Relaxed structures: P-3m1 TiSe2(0001) on P63/mmc Ru(0001)

4 cells of TiSe2(0001) on 7 of Ru(0001), with [2-1-10] along [5-4-10]; the film is strained by +0.7% and +0.7% in the plane and +0.1% along its normal. The learned potential PET-MAD placed the film on the substrate, for up to three pairs of terminations. DFT then relaxed up to 6 Å on each side of the interface, with the rest of the substrate held and the rest of the film rigid, and the same atoms of each slab alone.

The interface (42 Ru, 16 Se and 8 Ti atoms), relaxed in r2SCAN+rVV10:
66
Lattice="-1.3496 7.0126 0 -5.3983 -4.6751 0 0 0 35.84" pbc="T T F"
Ru -5.397 -3.118 7.027
Ru -4.048 -0.78 7.027
Ru -1.349 -0.78 7.027
Ru -5.397 1.557 7.027
Ru -2.698 1.557 7.027
Ru -4.048 3.895 7.027
Ru -1.349 3.895 7.027
Ru -5.398 -1.558 9.079
Ru -2.699 -1.558 9.079
Ru -4.049 0.779 9.079
Ru -1.349 0.78 9.079
Ru -5.398 3.117 9.079
Ru -2.699 3.117 9.079
Ru -1.349 5.455 9.079
Ru -5.399 -3.118 11.231
Ru -4.049 -0.78 11.231
Ru -1.35 -0.78 11.231
Ru -5.399 1.557 11.231
Ru -2.7 1.557 11.231
Ru -4.049 3.895 11.231
Ru -1.35 3.895 11.231
Ru -5.399 -1.56 13.376
Ru -2.703 -1.557 13.377
Ru -4.05 0.779 13.376
Ru -1.353 0.78 13.377
Ru -5.399 3.117 13.377
Ru -2.702 3.115 13.377
Ru -1.351 5.455 13.379
Ru -5.4 -3.124 15.509
Ru -4.059 -0.772 15.508
Ru -1.357 -0.775 15.503
Ru -5.395 1.565 15.501
Ru -2.699 1.56 15.515
Ru -4.04 3.904 15.509
Ru -1.347 3.892 15.501
Ru -5.408 -1.587 17.534
Ru -2.723 -1.532 17.536
Ru -4.054 0.762 17.55
Ru -5.367 3.127 17.534
Ru -1.347 5.46 17.534
Ru -1.328 0.786 17.552
Ru -2.715 3.135 17.551
Se -3.306 -0.396 19.817
Se -0.678 2.022 19.819
Se -4.083 3.085 19.818
Se -1.341 5.464 19.978
Ti -4.037 -2.322 21.441
Ti -1.33 0.046 21.449
Ti -4.691 1.156 21.45
Ti -2.047 3.509 21.451
Se -5.401 -0.791 22.909
Se -2.691 1.568 22.931
Se -6.039 2.74 22.904
Se -3.376 5.098 22.907
Se -3.363 -0.374 25.924
Se -0.664 1.964 25.924
Se -4.038 3.132 25.924
Se -1.338 5.47 25.924
Ti -4.043 -2.334 27.435
Ti -1.343 0.003 27.435
Ti -4.718 1.172 27.435
Ti -2.018 3.51 27.435
Se -5.387 -0.766 28.943
Se -2.688 1.571 28.943
Se -6.062 2.74 28.943
Se -3.363 5.078 28.943

The strained slab of P-3m1 TiSe2(0001) alone (16 Se and 8 Ti atoms), relaxed in r2SCAN+rVV10:
24
Lattice="-1.3496 7.0126 0 -5.3983 -4.6751 0 0 0 22.4" pbc="T T F"
Se -3.37 -0.378 6.592
Se -0.644 1.952 6.591
Se -4.017 3.118 6.591
Se -1.346 5.467 6.591
Ti -4.077 -2.309 8.107
Ti -1.286 -0.01 8.108
Ti -4.658 1.168 8.107
Ti -2.048 3.53 8.109
Se -5.366 -0.77 9.618
Se -2.693 1.578 9.618
Se -6.065 2.745 9.617
Se -3.341 5.076 9.618
Se -3.351 -0.375 12.668
Se -0.652 1.963 12.668
Se -4.026 3.132 12.668
Se -1.327 5.469 12.668
Ti -4.031 -2.335 14.18
Ti -1.332 0.003 14.18
Ti -4.706 1.171 14.18
Ti -2.006 3.509 14.18
Se -5.375 -0.767 15.687
Se -2.676 1.571 15.687
Se -6.05 2.739 15.687
Se -3.351 5.077 15.687
